Relaxed surfaces of Ta7Cu3O19 (P63/m)

Miller indices refer to the conventional cell with roughly a = 6.2 Å, c = 20.2 Å. A slab's termination, or an adsorbate's site, needn't be the most stable one. Unless it was free, the lattice is the bulk crystal's, which may come from another functional.

A (11-24) slab (24 Cu, 152 O and 56 Ta atoms), relaxed in r2SCAN+U with the first 100 atoms held:
232
Lattice="10.7943 0 0 0 23.7535 0 0 0 27.8906" pbc="T T F"
O 3.594 20.673 11.615
O 0.463 13.329 11.658
O 3.132 13.332 11.652
O 7.359 10.926 11.859
O 5.226 15.453 11.961
Ta 1.65 20.505 11.987
Ta 5.556 20.496 12.002
O 0.171 3.508 12.073
O 5.397 0.889 12.212
O 10.389 10.705 12.216
O 5.397 12.766 12.212
Ta 8.985 20.361 12.222
O 5.86 8.391 12.274
O 8.529 8.394 12.268
O 1.799 1.329 12.483
O 6.718 3.228 12.526
O 1.491 5.965 12.46
O 3.841 10.558 12.456
O 8.995 13.205 12.483
Cu 2.699 4.519 12.619
Cu 8.096 4.519 12.619
Cu 2.699 16.396 12.619
Cu 8.096 16.396 12.619
O 9.474 5.809 12.712
O 3.906 3.073 12.778
O 3.598 7.709 12.755
O 7.196 19.586 12.755
O 1.557 22.233 12.782
O 7.663 0.643 12.97
O 10.332 0.647 12.964
O 0 8.149 13.026
Ta 7.206 12.43 13.016
O 0 20.025 13.026
O 5.802 22.086 13.022
O 5.226 5.53 13.165
Ta 10.635 12.295 13.236
Ta 3.747 12.286 13.251
O 0.171 17.338 13.277
O 8.833 21.865 13.379
O 1.803 12.118 13.623
O 2.265 19.459 13.586
O 4.935 19.462 13.58
O 3.594 0.223 13.651
Ta 1.809 7.581 13.687
O 6.718 17.058 13.73
Cu 0 3.701 13.945
Ta 5.397 3.701 13.945
Ta 5.238 7.445 13.907
Ta 9.144 7.436 13.922
O 6.889 14.253 13.908
Cu 0 15.578 13.945
Ta 5.397 15.578 13.945
O 3.906 16.903 13.982
Ta 1.65 23.72 13.969
Ta 5.556 23.711 13.983
O 7.2 7.179 14.239
O 4.077 14.098 14.16
Ta 8.985 23.575 14.203
O 5.86 11.694 14.31
O 8.529 11.697 14.304
O 8.991 19.038 14.268
O 1.962 9.291 14.511
O 10.623 13.818 14.614
Ta 7.047 18.87 14.64
O 5.568 1.873 14.725
Ta 0.159 18.861 14.655
O 0.463 6.756 14.927
O 3.132 6.759 14.921
O 4.992 9.07 14.869
O 0 11.131 14.864
Ta 3.588 18.726 14.874
O 0 23.007 14.864
O 6.889 4.33 15.112
O 9.238 8.923 15.108
O 3.598 11.57 15.135
O 7.196 23.447 15.135
O 1.32 1.593 15.179
Cu 2.699 2.884 15.272
Cu 8.096 2.884 15.272
Cu 2.699 14.76 15.272
Cu 8.096 14.76 15.272
O 9.303 1.438 15.431
O 4.077 4.174 15.364
O 8.995 6.074 15.408
O 1.799 17.951 15.408
O 6.954 20.598 15.435
O 2.265 22.762 15.622
O 4.935 22.765 15.616
O 5.397 6.513 15.679
Ta 1.809 10.795 15.669
O 5.397 18.39 15.679
O 0.405 20.451 15.674
O 10.623 3.895 15.818
Ta 5.238 10.66 15.889
Ta 9.144 10.651 15.903
O 5.568 15.703 15.929
O 3.436 20.23 16.032
O 7.663 17.824 16.239
O 10.332 17.827 16.233
O 7.2 10.482 16.275
O 3.267 10.999 7.372
O 10.766 11.132 7.44
O 5.166 8.878 7.711
O 0.01 20.729 7.926
O 7.605 10.736 7.953
O 5.311 5.705 8.194
O 6.664 20.563 8.325
O 5.232 22.956 8.279
Ta 1.617 11.02 8.438
Cu 10.725 18.984 8.404
O 6.773 17.739 8.48
O 3.988 20.519 8.476
O 1.965 22.705 8.472
Ta 4.722 10.611 8.563
O 3.879 18.067 8.626
Ta 9.227 10.854 8.665
Ta 5.499 19.035 8.79
Ta 5.4 7.366 8.855
O 8.921 22.319 8.954
O 1.81 12.628 9.2
O 10.689 17.314 9.215
Cu 2.63 19.372 9.194
Ta 0.225 21.989 9.236
Ta 3.764 22.349 9.164
Cu 4.992 4.168 9.283
Ta 7.095 22.141 9.335
O 5.122 12.303 9.352
O 0.152 14.525 9.544
O 0.471 10.025 9.614
O 3.134 10.108 9.603
O 9.133 12.432 9.609
O 3.714 14.723 9.658
Cu 8.141 18.093 9.72
O 1.308 4.99 9.844
O 7.009 7.576 9.835
O 6.997 0.259 10.049
Cu 8.03 6.022 9.991
O 8.893 9.512 10.041
O 9.278 4.737 10.08
Cu 2.902 5.826 10.1
O 3.989 7.422 10.101
O 1.767 20.91 10.052
O 0.116 0.089 10.17
O 4.849 2.596 10.235
O 5.428 9.673 10.19
O 1.892 2.218 10.352
Ta 1.998 14.257 10.389
O 5.384 21.676 10.415
O 10.558 7.255 10.544
O 7.092 14.043 10.524
Ta 5.255 13.875 10.588
O 3.517 23.687 10.564
Ta 9.583 14.011 10.677
O 5.596 18.932 10.709
Ta 0.028 17.411 11.021
O 7.65 21.102 10.972
O 10.36 21.107 10.973
O 8.968 1.948 11.072
Ta 10.766 5.182 11.071
O 1.415 18.625 11.149
Ta 3.502 1.676 11.234
Ta 10.601 8.933 11.201
Ta 7.214 9.144 11.172
O 1.547 15.885 11.243
Cu 5.432 17.144 11.182
Ta 0.184 1.548 11.292
Ta 3.703 9.032 11.331
O 9.25 18.522 11.287
Ta 7.126 1.547 11.376
O 9.396 15.751 11.404
O 1.83 8.883 11.556
O 9.012 22.324 16.277
Ta 10.586 5.699 16.434
Ta 3.738 5.708 16.455
Ta 10.725 13.819 16.459
O 1.331 15.271 16.549
Cu 5.696 1.403 16.605
Ta 7.123 5.56 16.615
O 9.322 15.215 16.648
Ta 0.171 22.128 16.578
Ta 0.114 2.093 16.732
O 1.458 12.601 16.717
Cu 5.437 14.022 16.658
Ta 7.096 22.193 16.673
O 1.859 5.495 16.844
Ta 3.6 22.128 16.766
O 0.381 10.014 16.939
O 9.379 12.52 16.898
O 3.167 10.096 17.023
Cu 7.342 12.548 17.049
O 5.253 12.319 17.21
Cu 3.343 12.863 17.186
Ta 1.575 17.14 17.171
Ta 5.962 17.193 17.152
O 3.401 16.985 17.295
O 0.303 0.095 17.42
O 5.567 5.037 17.526
O 8.75 5.131 17.502
O 7.259 7.436 17.523
O 6.636 0.029 17.636
O 5.458 9.652 17.596
Ta 9.167 17.01 17.552
O 10.631 7.282 17.724
Cu 7.962 1.311 17.803
O 1.564 2.565 17.752
O 3.746 7.289 17.839
O 8.925 9.947 17.807
O 5.369 21.199 17.814
Cu 2.877 1.271 17.888
O 1.824 21.581 17.874
O 9.518 2.285 18.063
O 3.748 23.425 18.057
O 7.328 16.368 18.157
O 10.364 20.885 18.169
O 7.922 21.473 18.338
O 10.787 16.545 18.39
O 1.449 18.711 18.372
Ta 3.834 8.918 18.507
Ta 10.652 8.91 18.467
O 5.356 18.387 18.541
Ta 7.259 8.828 18.607
O 8.83 18.601 18.705
Cu 9.965 0.569 18.949
O 1.718 9.032 19.089
Ta 1.367 20.328 19.195
Ta 5.178 20.09 19.268
Ta 8.926 20.313 19.347
O 8.889 8.535 19.605
O 5.526 8.673 19.637
O 3.295 20.304 19.827
O 6.765 20.183 20.202
O 10.652 20.309 20.444

A (10-18) slab (30 Cu, 190 O and 70 Ta atoms), relaxed in r2SCAN+U with the first 108 atoms held:
290
Lattice="6.2321 0 0 0 47.6775 0 0 0 26.345" pbc="T T F"
Ta 2.255 6.194 11.072
O 4.691 6.222 11.116
O 5.465 20.691 11.219
O 0.664 15.9 11.29
O 2.342 29.642 11.312
O 0 30.203 11.411
O 5.272 39.584 11.362
Ta 5.113 44.277 11.395
Ta 1.119 20.15 11.53
O 1.366 24.573 11.544
O 3.78 33.878 11.501
O 2.156 9.885 11.574
O 3.116 20.352 11.586
O 0.767 43.692 11.612
O 3.116 44.191 11.586
O 5.567 0.368 11.715
O 0.774 5.018 11.68
Ta 0.861 28.422 11.826
O 1.623 38.543 11.85
Ta 5.096 4.439 11.893
O 0 18.504 11.882
O 4.657 28.438 11.876
Cu 1.558 11.619 12.028
Cu 4.674 11.619 12.028
O 4.609 14.395 11.995
Cu 1.558 35.458 12.028
Cu 4.674 35.458 12.028
O 4.739 8.844 12.061
O 3.116 4.735 12.174
Ta 4.252 18.8 12.162
O 1.493 32.373 12.206
Ta 2.255 42.495 12.23
O 4.691 42.478 12.18
O 3.781 22.871 12.341
O 2.342 18.221 12.376
O 2.349 27.224 12.444
O 0 2.887 12.47
Ta 1.997 3.089 12.526
O 0.96 13.354 12.482
O 0 26.726 12.47
O 1.75 46.343 12.512
O 5.568 37.038 12.555
O 3.116 40.713 12.645
Ta 4.235 26.639 12.661
O 4.076 31.332 12.694
O 0.774 41.275 12.744
O 3.883 2.548 12.837
O 2.452 7.338 12.766
O 4.657 17.017 12.94
Ta 0.861 17.045 12.984
O 5.147 45.301 13.001
Ta 5.096 40.74 13.052
Cu 0 9.176 13.172
Ta 3.116 9.176 13.172
Cu 0 33.014 13.172
Ta 3.116 33.014 13.172
O 1.085 20.728 13.344
Ta 1.136 25.289 13.293
O 1.575 1.334 13.405
Ta 5.371 1.306 13.361
O 2.349 15.803 13.508
O 3.78 11.013 13.579
O 5.458 24.754 13.601
O 3.116 25.315 13.7
O 2.156 34.697 13.651
Ta 1.997 39.389 13.684
Ta 4.235 15.263 13.819
O 4.482 19.685 13.833
O 0.664 28.991 13.79
O 5.272 4.997 13.863
O 0 15.464 13.875
O 3.883 38.804 13.901
O 0 39.303 13.875
O 3.89 0.131 13.969
O 2.451 43.157 14.004
Ta 3.977 23.534 14.115
O 4.739 33.656 14.139
O 3.116 13.616 14.171
O 1.541 23.551 14.165
Ta 1.98 47.229 14.182
Cu 1.558 6.732 14.317
Cu 4.674 6.732 14.317
O 1.493 9.507 14.284
Cu 1.558 30.57 14.317
Cu 4.674 30.57 14.317
O 1.623 3.956 14.35
Ta 1.136 13.912 14.451
O 4.609 27.485 14.495
O 1.575 37.59 14.469
Ta 5.371 37.607 14.519
O 0 47.525 14.463
O 0.665 17.984 14.63
O 5.458 13.333 14.665
O 5.465 22.337 14.733
O 4.076 8.466 14.771
O 3.116 21.838 14.759
O 2.452 32.15 14.844
O 4.866 41.456 14.801
O 3.116 45.677 14.759
Ta 5.113 45.878 14.815
Ta 1.119 21.752 14.95
O 0 35.826 14.934
O 0.96 26.444 14.983
O 3.89 36.387 15.033
O 5.568 2.451 15.055
O 0.767 45.338 15.126
O 1.541 12.13 15.229
Ta 3.977 12.157 15.273
O 2.274 13.031 6.561
O 3.867 37.335 7.01
O 3.667 4.941 7.148
O 0.386 4.653 7.378
O 5.902 27.681 7.358
O 2.691 28.036 7.382
O 4.786 19.151 7.631
Ta 4.386 28.775 7.615
O 0.2 36.002 7.588
Ta 2.035 5.594 7.696
O 4.049 32.422 7.714
O 6.1 11.916 7.823
Cu 0.223 18.314 7.768
O 1.402 42.113 7.776
O 3.416 2.564 7.939
O 1.926 7.502 7.867
O 2.005 10.366 7.974
Ta 1.821 12.308 8.049
O 2.004 17.711 8.016
Cu 5.876 20.796 7.974
O 4.223 41.466 8.096
O 5.528 46.659 8.138
Ta 5.102 3.542 8.157
Ta 4.563 36.299 8.195
Cu 0.623 45.347 8.173
O 0.65 22.378 8.348
Ta 1.257 26.917 8.335
O 0.251 2.173 8.357
Cu 0.976 40.374 8.358
O 5.229 7.069 8.46
O 2.839 25.765 8.476
O 3.049 35.059 8.539
Cu 6.063 42.842 8.533
Ta 3.212 19.013 8.732
O 0.02 25.33 8.665
O 0.953 30.312 8.765
Ta 2.957 42.638 8.812
Ta 1.05 34.996 8.95
O 3.538 12.204 9.045
O 2.106 44.5 9.015
Ta 2.108 1.602 9.116
Ta 5.075 11.155 9.146
O 3.621 20.953 9.057
Ta 1.972 8.927 9.213
O 3.963 9.54 9.231
O 5.458 34.422 9.245
O 0.633 38.778 9.215
O 4.431 29.262 9.292
Ta 3.895 33.135 9.301
O 1.612 33.187 9.331
O 2.293 5.143 9.437
O 5.079 14.685 9.437
Ta 4.389 24.913 9.351
O 0.125 9.576 9.536
O 3.1 23.483 9.505
O 4.654 43.617 9.523
O 3.838 0.836 9.552
O 1.495 13.699 9.571
Cu 1.261 16.762 9.593
Cu 4.908 40.496 9.593
Cu 4.556 16.42 9.673
O 1.401 47.582 9.688
O 1.568 19.542 9.751
Ta 1.095 23.399 9.785
O 4.62 37.262 9.85
Ta 5.264 47.345 9.833
O 4.979 3.846 9.941
O 1.009 27.623 9.946
Ta 5.142 7.879 9.999
O 3.083 31.502 10.105
O 3.136 7.66 10.165
O 4.053 18.155 10.176
O 5.359 23.39 10.205
Ta 1.083 31.348 10.187
O 5.357 31.944 10.156
O 1.056 36.201 10.378
O 2.47 41.818 10.363
O 0.832 7.424 10.478
O 0.029 45.661 10.502
O 3.842 46.153 10.483
O 1.984 2.596 10.638
O 5.763 12.113 10.63
Cu 3.194 13.971 10.635
Ta 3.951 21.866 10.703
Ta 0.027 14.16 10.792
Ta 0.065 38.087 10.804
Ta 1.999 45.587 10.783
O 1.571 22.009 10.883
O 4.25 25.84 10.867
Cu 3.169 37.812 10.986
Ta 4.26 30.305 11.106
Ta 1.965 35.757 15.313
Cu 3.087 28.229 15.411
O 2.057 40.346 15.353
Ta 6.221 4.179 15.56
Ta 4.177 20.367 15.62
Ta 6.181 27.973 15.57
O 4.622 44.034 15.574
Cu 3.034 4.331 15.71
O 0.453 6.209 15.703
O 5.465 10.842 15.689
O 4.27 15.818 15.699
Ta 2.3 44.154 15.677
O 6.193 20.314 15.755
O 2.38 19.746 15.887
O 5.169 29.795 15.941
O 2.182 0.234 16.127
O 3.091 10.643 16.141
O 1.513 14.917 16.066
O 3.781 24.196 16.076
Ta 1.111 10.377 16.234
Ta 5.138 34.728 16.197
O 0.845 42.705 16.164
O 0.872 34.122 16.253
O 3.14 34.541 16.303
O 5.417 38.396 16.353
O 1.596 28.727 16.522
Cu 1.746 1.975 16.635
O 4.713 18.589 16.595
Ta 0.799 18.684 16.595
O 4.759 46.556 16.622
Cu 4.959 1.593 16.734
O 6.173 8.685 16.653
Cu 1.18 25.434 16.667
Ta 5.109 42.467 16.67
O 4.728 4.531 16.768
O 1.522 22.209 16.843
O 1.169 3.681 16.916
Ta 4.279 9.254 16.937
Cu 4.755 25.619 16.906
O 0.777 31.547 16.913
Ta 1.978 41.144 16.948
O 3.056 42.753 16.916
O 4.172 12.951 17.024
O 2.293 17.421 17.023
Ta 2.327 32.871 17.025
O 4.631 32.85 17.04
O 1.894 36.913 17.021
O 2.241 8.775 17.111
O 5.521 27.292 17.128
O 2.71 6.068 17.18
Ta 1.173 7.123 17.21
Ta 4.154 16.831 17.19
O 4.172 21.546 17.231
O 2.505 45.28 17.293
Ta 5.22 31.058 17.36
O 3.959 40.742 17.49
Ta 3.143 23.233 17.577
O 5.22 35.784 17.574
O 0.142 40.886 17.646
O 6.114 16.771 17.713
O 3.21 30.897 17.711
Ta 2.932 47.119 17.679
O 0.87 11.274 17.845
Ta 1.368 15.474 17.794
Cu 6.195 21.476 17.929
Ta 5.207 39.278 17.922
Cu 5.472 45.331 17.884
O 0.639 19.604 18.14
O 4.255 7.83 18.21
O 4.61 10.499 18.249
O 1.683 24.398 18.168
Ta 1.697 29.743 18.168
O 5.403 43.476 18.153
O 4.284 0.708 18.312
Ta 4.418 5.934 18.259
Ta 5.439 12.296 18.375
O 0.475 14.022 18.391
O 3.2 15.646 18.43
Ta 2.021 38.071 18.384
O 0.151 6.322 18.511
Cu 6.127 24.014 18.534
Cu 6.029 0.151 18.642
O 2.114 33.256 18.696
O 6.075 30.122 18.766
O 1.57 47.441 18.849
O 4.349 23.687 18.898
O 3.768 38.503 18.946
O 0.369 38.617 19.099
O 2.365 28.678 19.338
O 3.876 5.289 19.754
O 4.979 12.603 20

A (10-18) slab (30 Cu, 190 O and 70 Ta atoms), relaxed in r2SCAN+U with the first 108 atoms held:
290
Lattice="6.2321 0 0 0 47.6775 0 0 0 26.345" pbc="T T F"
Ta 2.255 6.194 11.072
O 4.691 6.222 11.116
O 5.465 20.691 11.219
O 0.664 15.9 11.29
O 2.342 29.642 11.312
O 0 30.203 11.411
O 5.272 39.584 11.362
Ta 5.113 44.277 11.395
Ta 1.119 20.15 11.53
O 1.366 24.573 11.544
O 3.78 33.878 11.501
O 2.156 9.885 11.574
O 3.116 20.352 11.586
O 0.767 43.692 11.612
O 3.116 44.191 11.586
O 5.567 0.368 11.715
O 0.774 5.018 11.68
Ta 0.861 28.422 11.826
O 1.623 38.543 11.85
Ta 5.096 4.439 11.893
O 0 18.504 11.882
O 4.657 28.438 11.876
Cu 1.558 11.619 12.028
Cu 4.674 11.619 12.028
O 4.609 14.395 11.995
Cu 1.558 35.458 12.028
Cu 4.674 35.458 12.028
O 4.739 8.844 12.061
O 3.116 4.735 12.174
Ta 4.252 18.8 12.162
O 1.493 32.373 12.206
Ta 2.255 42.495 12.23
O 4.691 42.478 12.18
O 3.781 22.871 12.341
O 2.342 18.221 12.376
O 2.349 27.224 12.444
O 0 2.887 12.47
Ta 1.997 3.089 12.526
O 0.96 13.354 12.482
O 0 26.726 12.47
O 1.75 46.343 12.512
O 5.568 37.038 12.555
O 3.116 40.713 12.645
Ta 4.235 26.639 12.661
O 4.076 31.332 12.694
O 0.774 41.275 12.744
O 3.883 2.548 12.837
O 2.452 7.338 12.766
O 4.657 17.017 12.94
Ta 0.861 17.045 12.984
O 5.147 45.301 13.001
Ta 5.096 40.74 13.052
Cu 0 9.176 13.172
Ta 3.116 9.176 13.172
Cu 0 33.014 13.172
Ta 3.116 33.014 13.172
O 1.085 20.728 13.344
Ta 1.136 25.289 13.293
O 1.575 1.334 13.405
Ta 5.371 1.306 13.361
O 2.349 15.803 13.508
O 3.78 11.013 13.579
O 5.458 24.754 13.601
O 3.116 25.315 13.7
O 2.156 34.697 13.651
Ta 1.997 39.389 13.684
Ta 4.235 15.263 13.819
O 4.482 19.685 13.833
O 0.664 28.991 13.79
O 5.272 4.997 13.863
O 0 15.464 13.875
O 3.883 38.804 13.901
O 0 39.303 13.875
O 3.89 0.131 13.969
O 2.451 43.157 14.004
Ta 3.977 23.534 14.115
O 4.739 33.656 14.139
O 3.116 13.616 14.171
O 1.541 23.551 14.165
Ta 1.98 47.229 14.182
Cu 1.558 6.732 14.317
Cu 4.674 6.732 14.317
O 1.493 9.507 14.284
Cu 1.558 30.57 14.317
Cu 4.674 30.57 14.317
O 1.623 3.956 14.35
Ta 1.136 13.912 14.451
O 4.609 27.485 14.495
O 1.575 37.59 14.469
Ta 5.371 37.607 14.519
O 0 47.525 14.463
O 0.665 17.984 14.63
O 5.458 13.333 14.665
O 5.465 22.337 14.733
O 4.076 8.466 14.771
O 3.116 21.838 14.759
O 2.452 32.15 14.844
O 4.866 41.456 14.801
O 3.116 45.677 14.759
Ta 5.113 45.878 14.815
Ta 1.119 21.752 14.95
O 0 35.826 14.934
O 0.96 26.444 14.983
O 3.89 36.387 15.033
O 5.568 2.451 15.055
O 0.767 45.338 15.126
O 1.541 12.13 15.229
Ta 3.977 12.157 15.273
O 2.278 13.029 6.562
O 3.862 37.365 7.025
O 3.667 4.942 7.149
O 0.387 4.654 7.379
O 5.914 27.598 7.353
O 2.641 27.986 7.375
O 4.791 19.139 7.632
Ta 4.367 28.658 7.633
O 0.182 35.987 7.587
Ta 2.036 5.595 7.696
O 4.058 32.532 7.691
O 6.099 11.917 7.824
Cu 0.228 18.306 7.763
O 1.402 42.121 7.775
O 3.417 2.564 7.939
O 1.926 7.503 7.869
O 2.004 10.367 7.975
Ta 1.82 12.308 8.05
O 2.007 17.706 8.013
Cu 5.877 20.785 7.978
O 4.224 41.464 8.103
O 5.527 46.659 8.138
Ta 5.102 3.542 8.157
Ta 4.55 36.308 8.196
Cu 0.617 45.34 8.172
O 0.653 22.366 8.347
Ta 1.252 26.888 8.347
O 0.251 2.174 8.358
Cu 0.976 40.381 8.354
O 5.228 7.07 8.46
O 2.837 25.726 8.485
Cu 6.056 42.844 8.524
O 3.038 35.086 8.56
Ta 3.215 19.009 8.732
O 0.035 25.277 8.697
O 0.969 30.298 8.77
Ta 2.956 42.639 8.812
Ta 1.035 34.998 8.959
O 2.105 44.502 9.018
Ta 2.109 1.601 9.117
Ta 5.075 11.155 9.146
O 3.536 12.204 9.051
O 3.624 20.943 9.055
Ta 1.972 8.928 9.214
O 3.963 9.541 9.231
O 0.635 38.787 9.213
O 4.425 29.27 9.276
O 1.605 33.192 9.328
Ta 3.892 33.152 9.307
O 5.454 34.446 9.299
O 2.293 5.143 9.438
O 5.073 14.679 9.441
Ta 4.39 24.897 9.36
O 0.125 9.577 9.537
O 3.104 23.463 9.513
O 4.653 43.619 9.526
O 3.837 0.836 9.553
O 1.494 13.702 9.569
Cu 1.264 16.764 9.594
Cu 4.912 40.497 9.597
Cu 4.554 16.415 9.677
O 1.401 47.582 9.688
O 1.57 19.531 9.755
Ta 1.091 23.4 9.777
Ta 5.264 47.345 9.833
O 4.979 3.846 9.942
O 4.624 37.27 9.854
Ta 5.142 7.879 10
O 0.999 27.612 9.955
O 3.083 31.505 10.091
O 5.356 31.938 10.143
O 3.136 7.661 10.166
O 4.055 18.15 10.178
O 5.36 23.368 10.214
Ta 1.083 31.344 10.178
O 1.061 36.215 10.384
O 2.468 41.818 10.363
O 0.832 7.424 10.479
O 0.029 45.662 10.503
O 3.842 46.153 10.483
O 1.984 2.596 10.638
O 5.764 12.111 10.63
Cu 3.199 13.981 10.621
Ta 3.946 21.865 10.703
Ta 0.028 14.16 10.794
Ta 0.067 38.087 10.798
Ta 1.999 45.587 10.78
O 1.568 22.006 10.881
O 4.251 25.826 10.875
Cu 3.169 37.81 10.987
Ta 4.261 30.306 11.09
Ta 1.966 35.754 15.308
Cu 3.086 28.23 15.408
O 2.055 40.341 15.359
Ta 6.221 4.179 15.559
Ta 4.178 20.368 15.617
Ta 6.182 27.974 15.564
O 4.625 44.032 15.573
Cu 3.032 4.328 15.716
O 0.453 6.209 15.703
O 5.464 10.842 15.689
O 4.27 15.818 15.699
Ta 2.299 44.157 15.674
O 6.192 20.314 15.755
O 2.379 19.747 15.887
O 5.17 29.797 15.942
O 2.183 0.231 16.128
O 3.091 10.642 16.14
O 1.513 14.916 16.067
O 3.782 24.196 16.079
Ta 1.111 10.377 16.233
Ta 5.138 34.726 16.196
O 0.844 42.702 16.163
O 0.873 34.122 16.251
O 3.14 34.539 16.3
O 5.414 38.398 16.356
O 1.597 28.729 16.519
Cu 1.746 1.973 16.636
O 4.711 18.588 16.593
Ta 0.8 18.684 16.593
O 4.759 46.551 16.624
Cu 4.957 1.599 16.736
O 6.174 8.685 16.653
Cu 1.179 25.436 16.668
Ta 5.104 42.466 16.667
O 4.729 4.53 16.769
O 1.522 22.206 16.847
O 1.17 3.679 16.914
Ta 4.279 9.254 16.937
Cu 4.751 25.625 16.897
O 0.777 31.549 16.918
Ta 1.971 41.151 16.947
O 3.054 42.755 16.912
O 4.173 12.948 17.024
O 2.293 17.421 17.023
Ta 2.328 32.871 17.026
O 4.631 32.85 17.04
O 1.891 36.905 17.025
O 2.242 8.775 17.112
O 5.526 27.292 17.127
O 2.71 6.067 17.179
Ta 1.173 7.123 17.21
Ta 4.154 16.832 17.19
O 4.173 21.546 17.232
O 2.504 45.278 17.293
Ta 5.219 31.057 17.361
O 3.947 40.738 17.495
Ta 3.143 23.233 17.578
O 5.219 35.784 17.573
O 0.14 40.88 17.647
O 6.114 16.772 17.713
O 3.21 30.9 17.715
Ta 2.932 47.117 17.68
O 0.871 11.274 17.844
Ta 1.367 15.475 17.794
Cu 6.194 21.478 17.924
Ta 5.199 39.275 17.924
Cu 5.472 45.326 17.885
O 0.635 19.606 18.138
O 4.256 7.829 18.21
O 4.611 10.498 18.248
O 1.68 24.396 18.168
Ta 1.697 29.742 18.167
O 5.403 43.471 18.152
O 4.284 0.706 18.311
Ta 4.419 5.933 18.259
Ta 5.44 12.296 18.376
O 0.472 14.023 18.391
O 3.199 15.646 18.43
Ta 2.015 38.049 18.396
O 0.152 6.321 18.512
Cu 6.124 24.012 18.532
Cu 6.028 0.148 18.637
O 2.117 33.266 18.695
O 6.075 30.119 18.765
O 1.569 47.438 18.85
O 4.347 23.684 18.901
O 3.761 38.497 18.947
O 0.363 38.614 19.099
O 2.365 28.676 19.335
O 3.875 5.289 19.754
O 4.982 12.599 20.002
